Relaxed structures from a DFT study of the Ga vacancy at the threading mixed (a+c) dislocation in GaN (P63mc)

They can include metastable forms and reference structures, such as a clean host or a free molecule. Learned potentials proposed many of the starting structures, and made any amorphous part.

The defect in the dipole's cell (Ga335N336, charge -1), relaxed in r2SCAN:
671
Lattice="19.2073 -19.3712 2.4399 18.9034 19.3712 -3.2153 0 0 10.3674" pbc="T T T"
N 24.862 9.228 -1.851
N 16.955 11.991 -1.869
N 23.34 11.993 -1.773
N 15.475 14.841 -1.828
N 21.722 9.212 -1.747
N 20.172 11.982 -1.748
N 18.723 14.768 -1.666
Ga 13.678 10.161 -1.557
N 21.918 14.762 -1.634
N 17.441 17.576 -1.471
Ga 28.06 7.474 -1.41
N 20.619 17.537 -1.447
Ga 16.899 10.116 -1.272
Ga 26.458 10.169 -1.333
Ga 15.337 12.948 -1.328
Ga 24.94 12.918 -1.168
Ga 18.565 7.35 -1.122
Ga 24.941 7.42 -1.139
Ga 20.125 10.131 -1.132
Ga 23.312 10.156 -1.149
Ga 18.574 12.899 -1.129
Ga 21.777 12.907 -1.08
Ga 26.699 4.711 -1.02
Ga 21.783 7.385 -1.05
Ga 17.148 15.705 -1.018
Ga 20.372 4.614 -0.881
Ga 23.564 4.645 -0.886
Ga 20.353 15.674 -0.946
Ga 35.298 0.982 -0.683
Ga 32.136 1.313 -0.706
Ga 28.611 2.119 -0.726
Ga 19.068 18.459 -0.741
Ga 19.159 1.826 -0.598
Ga 22.324 1.868 -0.595
Ga 25.482 1.915 -0.636
Ga 30.319 -0.54 -0.517
N 32.312 4.6 -0.465
Ga 21.071 -0.924 -0.275
Ga 24.233 -0.888 -0.296
Ga 27.373 -0.808 -0.316
Ga 34.036 3.799 -0.334
N 7.058 4.638 -0.294
Ga 12.849 0.544 -0.117
N 10.335 4.574 -0.12
N 8.849 7.39 -0.073
Ga 26.216 -3.636 0.032
Ga 9.873 0.845 0.029
Ga 3.544 0.922 0.029
Ga 6.716 0.915 0.03
N 31.305 -4.402 0.1
N 10.517 10.199 0.091
Ga 29.487 -3.568 0.235
Ga 5.415 3.696 0.243
N 12.113 7.322 0.213
Ga 16.794 -3.793 0.319
Ga 8.635 3.665 0.321
N 13.691 4.416 0.389
Ga 7.192 6.465 0.439
N 13.722 10.173 0.416
N 29.567 4.803 0.516
N 28.006 7.468 0.535
Ga 11.913 3.578 0.551
Ga 10.419 6.411 0.63
N 15.335 7.277 0.595
N 26.416 10.184 0.614
N 15.374 12.964 0.641
Ga 31.272 -6.294 0.714
N 12.198 -4.761 0.726
N 16.923 10.118 0.695
Ga 15.394 -6.581 0.822
N 18.582 7.327 0.842
N 24.919 7.413 0.807
N 20.126 10.131 0.826
N 23.292 10.163 0.802
N 18.575 12.913 0.831
N 24.898 12.947 0.782
N 10.636 -7.422 0.898
Ga 31.167 3.98 0.943
N 26.655 4.678 0.934
N 21.784 7.371 0.906
Ga 12.079 9.202 0.859
N 21.754 12.926 0.875
N 17.129 15.726 0.943
N 33.477 -1.652 0.964
N 17.156 4.505 0.951
Ga 13.67 6.285 1.011
Ga 29.624 6.602 1.047
N 20.321 15.702 1.011
N 20.395 4.581 1.08
N 23.564 4.619 1.069
Ga 28.03 9.277 1.117
Ga 13.693 12.052 1.062
Ga 13.843 -4.061 1.184
Ga 33.126 -3.529 1.225
N 32.167 1.372 1.245
N 28.639 2.045 1.233
Ga 15.279 9.17 1.189
N 19.036 18.493 1.213
N 7.549 -7.382 1.259
Ga 12.273 -6.577 1.336
N 9.22 -4.657 1.276
N 35.309 1.048 1.276
N 25.506 1.874 1.321
Ga 16.934 11.98 1.347
N 30.291 -0.571 1.412
N 16.026 1.63 1.372
N 19.185 1.781 1.362
N 22.35 1.833 1.362
Ga 16.965 6.402 1.42
Ga 26.53 6.528 1.405
Ga 18.519 9.198 1.417
Ga 24.895 9.247 1.387
Ga 15.444 14.801 1.383
Ga 10.691 -9.228 1.522
N 6.155 -4.605 1.503
Ga 21.731 9.224 1.483
Ga 20.16 11.976 1.477
Ga 23.345 11.991 1.46
N 11.201 -1.977 1.569
N 27.385 -0.857 1.635
Ga 15.66 3.496 1.63
Ga 28.275 3.887 1.64
N 34.076 3.934 1.648
Ga 20.213 6.451 1.578
Ga 23.4 6.478 1.572
Ga 18.697 14.746 1.554
Ga 21.899 14.747 1.594
N 8.052 -1.844 1.685
N 14.772 -1.354 1.716
N 17.915 -1.055 1.737
N 21.094 -0.964 1.682
N 24.255 -0.926 1.66
Ga 35.13 -0.833 1.704
Ga 9.162 -6.496 1.795
N 4.886 -1.83 1.754
Ga 32.12 -0.561 1.842
N 12.835 0.572 1.813
Ga 18.846 3.654 1.774
Ga 22.036 3.7 1.811
Ga 25.186 3.738 1.755
Ga 17.419 17.542 1.753
Ga 20.59 17.516 1.78
Ga 10.827 -3.816 1.853
N 19.877 -3.749 2.025
N 23.037 -3.714 1.953
N 26.246 -3.678 1.995
N 3.572 0.945 1.985
N 6.742 0.942 1.985
N 9.889 0.885 1.981
Ga 27.163 1.03 2.03
Ga 30.305 1.385 2.031
Ga 33.784 2.081 2.034
N 19.855 -14.724 2.139
N 23.04 -14.728 2.096
Ga 7.761 -3.703 2.14
Ga 17.687 0.828 2.125
Ga 20.825 0.911 2.106
Ga 23.986 0.949 2.086
N 21.604 -11.984 2.236
N 24.809 -11.974 2.234
N 23.256 -9.229 2.245
N 21.618 -6.489 2.182
N 24.812 -6.464 2.169
N 29.516 -3.588 2.185
N 5.448 3.72 2.201
N 16.709 -14.656 2.278
N 20.076 -9.248 2.332
N 26.477 -9.207 2.31
N 28.052 -6.413 2.32
N 16.771 -3.875 2.256
Ga 4.624 -3.689 2.255
Ga 14.655 0.581 2.265
N 8.669 3.699 2.284
N 18.437 -11.97 2.37
N 18.466 -6.536 2.362
Ga 22.729 -1.842 2.402
Ga 25.893 -1.794 2.401
Ga 29.05 -1.695 2.355
Ga 12.885 -1.405 2.415
Ga 9.701 -1 2.388
Ga 6.51 -0.928 2.446
N 7.219 6.485 2.399
Ga 19.574 -18.444 2.484
Ga 16.399 -2.029 2.541
Ga 19.567 -1.884 2.452
Ga 3.333 -0.921 2.474
N 11.949 3.596 2.51
N 16.915 -9.258 2.587
N 10.458 6.429 2.598
Ga 21.432 -15.682 2.684
N 15.266 -11.958 2.68
N 31.338 -6.303 2.693
Ga 21.494 -4.625 2.691
Ga 24.672 -4.588 2.672
Ga 11.558 1.7 2.715
Ga 2.014 1.85 2.699
Ga 8.372 1.818 2.718
Ga 5.191 1.851 2.694
N 31.178 3.679 2.745
Ga 18.265 -15.669 2.757
Ga 23.195 -12.911 2.825
Ga 23.23 -7.376 2.835
N 15.332 -6.548 2.76
Ga 27.928 -4.51 2.799
N 12.116 9.193 2.832
Ga 20.023 -12.922 2.89
Ga 21.678 -10.159 2.911
Ga 24.86 -10.132 2.896
Ga 20.079 -7.414 2.935
Ga 26.436 -7.337 2.895
Ga 18.388 -4.684 2.856
Ga 7.079 4.611 2.927
Ga 32.713 4.772 2.904
Ga 28.076 -10.119 3.026
N 13.769 -9.226 2.99
N 13.724 -3.765 3.001
N 13.739 6.299 2.989
N 29.596 6.45 2.989
N 13.718 12.059 3.037
Ga 16.884 -12.89 3.089
Ga 18.528 -10.17 3.077
Ga 29.676 -7.28 3.131
Ga 10.348 4.53 3.093
Ga 8.84 7.374 3.143
N 27.988 9.22 3.057
N 12.159 -11.892 3.208
Ga 16.956 -7.444 3.215
N 33.109 -3.534 3.177
N 15.313 9.167 3.162
N 12.209 -6.515 3.275
Ga 15.314 -4.714 3.325
Ga 31.352 -4.428 3.336
N 26.488 6.48 3.347
N 24.868 9.225 3.333
Ga 10.485 10.187 3.303
N 16.957 11.989 3.315
Ga 15.381 -10.163 3.395
N 16.994 6.379 3.386
Ga 12.078 7.295 3.423
N 18.535 9.192 3.379
N 21.726 9.211 3.437
N 20.175 11.98 3.435
N 23.343 11.991 3.41
N 15.477 14.835 3.354
Ga 13.751 -12.872 3.497
N 10.63 -9.195 3.462
N 20.205 6.427 3.536
N 23.373 6.446 3.524
N 18.726 14.764 3.517
N 21.919 14.76 3.549
N 15.56 3.525 3.554
N 28.272 3.812 3.582
Ga 13.758 4.423 3.639
Ga 13.679 10.16 3.626
Ga 13.834 -7.442 3.661
N 9.102 -6.455 3.738
N 35.106 -0.809 3.652
N 18.799 3.627 3.732
N 25.151 3.691 3.706
N 20.62 17.536 3.737
N 17.447 17.565 3.712
N 10.732 -3.729 3.789
N 32.097 -0.538 3.776
N 21.995 3.662 3.767
Ga 15.303 7.287 3.805
Ga 28.108 7.415 3.764
Ga 12.263 -10.111 3.863
Ga 29.995 4.652 3.932
Ga 16.9 10.115 3.912
Ga 26.475 10.15 3.852
Ga 15.339 12.944 3.856
Ga 12.346 -4.72 3.971
N 23.926 0.901 4.041
N 27.095 0.973 3.988
N 30.232 1.273 3.957
N 33.8 2.113 3.983
Ga 24.957 7.418 4.047
Ga 23.319 10.154 4.035
Ga 24.945 12.911 4.016
Ga 10.708 -7.411 4.14
N 7.696 -3.655 4.086
N 17.636 0.797 4.074
N 20.772 0.867 4.059
Ga 18.567 7.349 4.062
Ga 21.789 7.385 4.135
Ga 20.128 10.13 4.052
Ga 18.576 12.896 4.054
Ga 21.779 12.905 4.104
N 4.577 -3.653 4.207
Ga 33.462 -1.707 4.181
N 14.621 0.56 4.198
Ga 17.11 4.559 4.165
Ga 26.71 4.722 4.181
Ga 17.15 15.698 4.165
Ga 20.354 15.673 4.238
N 28.969 -1.798 4.309
N 9.644 -0.948 4.347
Ga 20.375 4.615 4.304
Ga 23.571 4.646 4.302
N 19.6 -18.416 4.442
N 19.518 -1.93 4.406
N 22.679 -1.888 4.356
N 25.845 -1.85 4.356
N 12.83 -1.321 4.351
N 3.289 -0.884 4.428
N 6.457 -0.883 4.402
Ga 19.069 18.457 4.442
Ga 7.58 -7.385 4.501
Ga 9.252 -4.685 4.519
N 16.398 -2.101 4.491
Ga 35.286 0.999 4.49
Ga 32.123 1.368 4.529
Ga 25.484 1.913 4.545
Ga 28.602 2.084 4.466
N 21.466 -15.659 4.639
N 21.448 -4.66 4.643
N 24.644 -4.622 4.632
Ga 15.997 1.715 4.594
Ga 19.16 1.827 4.586
N 5.153 1.889 4.65
Ga 22.325 1.869 4.589
N 18.309 -15.634 4.706
Ga 6.15 -4.621 4.739
Ga 30.341 -0.567 4.651
N 11.496 1.782 4.674
N 1.977 1.886 4.654
N 8.335 1.865 4.675
N 20.037 -12.898 4.84
N 23.215 -12.893 4.78
N 23.215 -7.389 4.789
N 18.318 -4.728 4.8
N 27.914 -4.565 4.769
Ga 11.15 -2.065 4.802
N 32.634 4.948 4.802
N 21.673 -10.15 4.862
N 24.87 -10.128 4.854
N 20.044 -7.423 4.882
N 26.441 -7.353 4.859
Ga 8.021 -1.879 4.911
Ga 21.073 -0.922 4.909
Ga 24.235 -0.887 4.889
Ga 27.379 -0.812 4.872
Ga 34.142 3.821 4.93
N 7.062 4.638 4.889
N 16.895 -12.835 5.027
N 18.51 -10.15 5.021
N 28.102 -10.119 4.993
Ga 4.858 -1.852 4.981
Ga 14.742 -1.274 4.954
Ga 17.896 -0.991 4.958
N 29.712 -7.299 5.105
Ga 12.849 0.543 5.068
N 10.337 4.573 5.064
N 8.851 7.39 5.11
Ga 18.051 -17.492 5.185
N 16.901 -7.45 5.156
Ga 23.016 -3.678 5.18
Ga 26.218 -3.638 5.215
Ga 9.874 0.844 5.213
Ga 3.545 0.921 5.213
Ga 6.717 0.914 5.213
Ga 23.076 -14.754 5.324
N 15.352 -10.122 5.33
N 15.204 -4.797 5.262
N 31.307 -4.403 5.286
Ga 19.868 -3.705 5.256
N 10.518 10.198 5.275
Ga 19.914 -14.754 5.371
N 13.749 -12.806 5.449
Ga 21.621 -6.462 5.413
Ga 24.797 -6.437 5.394
Ga 29.487 -3.57 5.42
Ga 5.421 3.695 5.427
N 12.114 7.322 5.397
Ga 16.807 -14.691 5.503
Ga 21.638 -11.994 5.468
Ga 24.82 -11.984 5.459
Ga 23.264 -9.22 5.474
Ga 26.464 -9.201 5.532
Ga 28.018 -6.392 5.539
Ga 16.796 -3.79 5.501
Ga 8.637 3.664 5.505
Ga 18.504 -11.982 5.613
Ga 20.109 -9.237 5.568
N 13.763 -7.46 5.601
Ga 18.496 -6.502 5.599
N 13.692 4.416 5.573
Ga 7.195 6.465 5.623
N 13.723 10.172 5.6
Ga 11.915 3.578 5.735
N 28.051 7.434 5.698
N 12.199 -10.117 5.802
Ga 16.977 -9.254 5.822
Ga 10.42 6.41 5.814
N 15.337 7.277 5.779
N 26.429 10.171 5.796
N 15.375 12.961 5.825
Ga 15.388 -11.942 5.898
Ga 31.272 -6.297 5.898
N 12.198 -4.763 5.909
N 30.021 4.685 5.911
N 16.924 10.116 5.878
Ga 15.397 -6.578 6.005
N 18.586 7.326 6.026
N 24.946 7.403 5.994
Ga 12.079 9.201 6.042
N 20.13 10.129 6.01
N 23.3 10.159 5.986
N 18.576 12.911 6.015
N 24.901 12.942 5.965
N 10.639 -7.43 6.079
N 33.482 -1.665 6.142
N 17.16 4.505 6.134
N 26.736 4.674 6.118
N 21.795 7.368 6.09
N 21.756 12.923 6.058
N 17.129 15.721 6.126
Ga 13.841 -9.257 6.236
Ga 13.671 6.285 6.195
Ga 29.694 6.543 6.163
Ga 13.693 12.051 6.246
N 20.322 15.701 6.195
N 20.407 4.581 6.265
N 23.597 4.616 6.255
Ga 28.048 9.251 6.287
N 7.555 -7.395 6.445
Ga 13.842 -4.062 6.364
Ga 33.125 -3.538 6.403
N 35.31 1.022 6.449
N 28.638 1.994 6.403
Ga 15.28 9.17 6.373
N 19.034 18.492 6.396
Ga 12.273 -11.91 6.452
Ga 12.273 -6.577 6.519
N 9.222 -4.66 6.459
N 32.152 1.345 6.482
N 19.187 1.783 6.545
N 22.353 1.835 6.545
N 25.512 1.873 6.502
Ga 16.935 11.979 6.531
N 30.302 -0.632 6.583
N 16.027 1.631 6.556
Ga 16.968 6.402 6.603
Ga 26.573 6.521 6.592
Ga 18.522 9.198 6.6
Ga 24.905 9.24 6.569
Ga 23.348 11.988 6.643
Ga 15.442 14.798 6.566
Ga 10.7 -9.234 6.708
N 6.157 -4.61 6.688
Ga 28.424 3.871 6.718
Ga 21.736 9.222 6.666
Ga 20.162 11.974 6.661
Ga 18.698 14.744 6.738
N 11.202 -1.978 6.752
N 24.257 -0.923 6.843
N 27.387 -0.858 6.825
Ga 15.664 3.497 6.814
N 34.048 3.835 6.83
Ga 20.22 6.451 6.761
Ga 23.417 6.476 6.753
Ga 21.899 14.746 6.778
N 4.887 -1.832 6.938
N 8.053 -1.846 6.868
N 14.775 -1.35 6.899
N 17.918 -1.051 6.92
N 21.097 -0.96 6.865
Ga 35.135 -0.851 6.883
Ga 25.24 3.741 6.935
Ga 17.418 17.537 6.937
Ga 9.165 -6.5 6.979
Ga 10.826 -3.816 7.037
Ga 32.127 -0.588 7.029
N 12.834 0.571 6.997
Ga 18.854 3.655 6.957
Ga 22.056 3.702 6.993
Ga 32.19 4.646 6.983
Ga 20.59 17.515 6.963
N 18.018 -17.453 7.139
N 23.039 -3.711 7.137
Ga 30.27 1.286 7.145
N 19.882 -3.741 7.208
N 26.247 -3.68 7.178
N 3.571 0.945 7.169
N 6.742 0.942 7.168
N 9.889 0.885 7.165
Ga 27.159 1.035 7.226
Ga 33.787 2.024 7.234
N 19.884 -14.72 7.322
N 23.05 -14.728 7.28
Ga 7.762 -3.705 7.324
Ga 17.689 0.831 7.309
Ga 20.827 0.915 7.289
Ga 23.99 0.955 7.269
N 16.788 -14.635 7.445
N 21.616 -11.98 7.42
N 24.814 -11.974 7.417
N 23.261 -9.227 7.428
N 21.623 -6.484 7.365
N 24.814 -6.463 7.352
N 16.776 -3.867 7.438
Ga 4.626 -3.692 7.438
N 29.515 -3.602 7.373
Ga 14.655 0.582 7.448
N 5.443 3.72 7.386
N 20.089 -9.239 7.515
N 26.478 -9.208 7.494
N 18.479 -6.518 7.542
N 28.051 -6.418 7.504
Ga 29.045 -1.714 7.547
N 8.668 3.699 7.468
N 18.468 -11.955 7.557
Ga 19.569 -1.878 7.635
Ga 22.731 -1.839 7.585
Ga 25.893 -1.795 7.582
Ga 12.888 -1.41 7.6
Ga 9.702 -1 7.571
Ga 6.511 -0.928 7.63
N 7.217 6.485 7.584
Ga 19.574 -18.444 7.668
Ga 16.401 -2.023 7.724
Ga 3.334 -0.922 7.658
N 11.949 3.596 7.693
N 15.374 -11.833 7.83
N 16.946 -9.213 7.764
N 10.457 6.429 7.782
Ga 21.447 -15.683 7.871
N 15.339 -6.532 7.944
N 31.338 -6.306 7.876
Ga 21.496 -4.622 7.875
Ga 24.672 -4.588 7.856
Ga 11.558 1.7 7.898
Ga 2.011 1.849 7.883
Ga 8.372 1.818 7.902
Ga 5.19 1.851 7.878
Ga 18.301 -15.664 7.951
Ga 23.202 -12.911 8.01
Ga 23.233 -7.375 8.019
Ga 18.393 -4.671 8.039
Ga 27.924 -4.518 7.984
N 12.116 9.194 8.016
Ga 20.038 -12.919 8.076
Ga 21.683 -10.156 8.095
Ga 24.862 -10.133 8.08
Ga 20.084 -7.408 8.118
Ga 26.436 -7.339 8.079
Ga 7.076 4.611 8.111
N 29.515 6.571 8.109
Ga 28.077 -10.12 8.21
N 13.784 -9.201 8.178
N 13.722 -3.756 8.18
N 13.738 6.299 8.173
N 27.965 9.253 8.232
N 13.717 12.061 8.22
Ga 16.91 -12.874 8.267
Ga 18.539 -10.157 8.26
Ga 29.676 -7.282 8.315
Ga 10.347 4.53 8.276
Ga 8.838 7.374 8.326
N 15.312 9.168 8.346
N 12.18 -11.815 8.377
Ga 16.97 -7.415 8.401
N 33.108 -3.54 8.357
N 12.207 -6.504 8.458
Ga 15.316 -4.699 8.507
Ga 31.349 -4.43 8.518
N 26.476 6.483 8.539
Ga 10.484 10.188 8.486
Ga 15.424 -10.092 8.597
N 10.628 -9.176 8.647
N 28.216 3.772 8.649
N 16.992 6.379 8.57
Ga 12.077 7.295 8.606
N 18.533 9.193 8.562
Ga 13.855 -12.658 8.658
N 15.559 3.525 8.738
N 31.486 4.173 8.712
N 20.201 6.426 8.719
N 23.364 6.444 8.704
Ga 13.837 -7.42 8.844
N 35.101 -0.82 8.836
Ga 13.757 4.423 8.822
N 9.098 -6.448 8.921
N 18.797 3.626 8.914
N 21.991 3.66 8.948
N 25.139 3.687 8.885
N 10.729 -3.726 8.974
N 32.073 -0.572 8.963
Ga 29.739 4.862 8.969
Ga 15.302 7.288 8.989
Ga 12.262 -10.07 9.064
N 30.237 1.307 9.093
Ga 12.347 -4.711 9.155
N 20.771 0.866 9.243
N 23.927 0.9 9.224
N 27.104 0.983 9.185
N 33.81 2.063 9.17
Ga 10.704 -7.398 9.326
N 7.694 -3.653 9.27
N 17.635 0.796 9.258
Ga 17.108 4.559 9.348
N 4.577 -3.655 9.39
Ga 33.458 -1.718 9.37
N 14.621 0.559 9.381
N 22.677 -1.89 9.54
N 25.842 -1.85 9.537
N 28.968 -1.791 9.499
N 12.829 -1.32 9.536
N 9.642 -0.947 9.531
N 19.597 -18.416 9.625
N 19.515 -1.933 9.59
N 3.289 -0.884 9.612
N 6.455 -0.882 9.586
Ga 7.585 -7.393 9.682
Ga 9.25 -4.681 9.703
N 16.396 -2.103 9.675
N 21.453 -15.658 9.826
N 21.445 -4.662 9.827
N 24.643 -4.622 9.816
Ga 15.997 1.715 9.778
N 1.975 1.886 9.838
N 5.151 1.889 9.833
N 18.272 -15.634 9.905
Ga 6.151 -4.624 9.922
N 11.495 1.783 9.857
N 8.334 1.866 9.859
N 20.025 -12.902 10.027
N 23.21 -12.894 9.965
N 21.669 -10.153 10.047
N 24.868 -10.128 10.038
N 23.213 -7.39 9.974
N 26.44 -7.353 10.043
N 18.314 -4.733 9.985
N 27.913 -4.563 9.953
Ga 11.148 -2.062 9.986
N 20.039 -7.428 10.066
Ga 8.019 -1.878 10.095
Ga 14.741 -1.274 10.138
Ga 17.894 -0.993 10.143
N 16.864 -12.862 10.212
N 18.5 -10.162 10.206
N 28.101 -10.119 10.177
Ga 4.857 -1.853 10.165
N 16.894 -7.464 10.344
N 29.711 -7.298 10.289
Ga 18.041 -17.498 10.364
N 15.2 -4.798 10.445
Ga 19.865 -3.71 10.442
Ga 23.014 -3.68 10.364
Ga 23.068 -14.755 10.508
N 15.343 -10.162 10.539
Ga 19.889 -14.758 10.556
N 13.697 -12.822 10.601
Ga 24.817 -11.984 10.643
Ga 21.617 -6.465 10.597
Ga 24.795 -6.438 10.578
Ga 16.724 -14.709 10.703
Ga 21.628 -11.998 10.652
Ga 23.261 -9.222 10.658
Ga 26.463 -9.201 10.716
Ga 28.017 -6.391 10.723
Ga 18.477 -11.998 10.792
Ga 20.1 -9.245 10.752
N 13.761 -7.464 10.784
Ga 18.49 -6.51 10.786
N 12.19 -10.115 11.003
Ga 16.965 -9.274 11.013
Ga 15.33 -12.015 11.098
Ga 13.838 -9.264 11.418
Ga 12.27 -11.931 11.617
N 18.014 -17.461 12.32
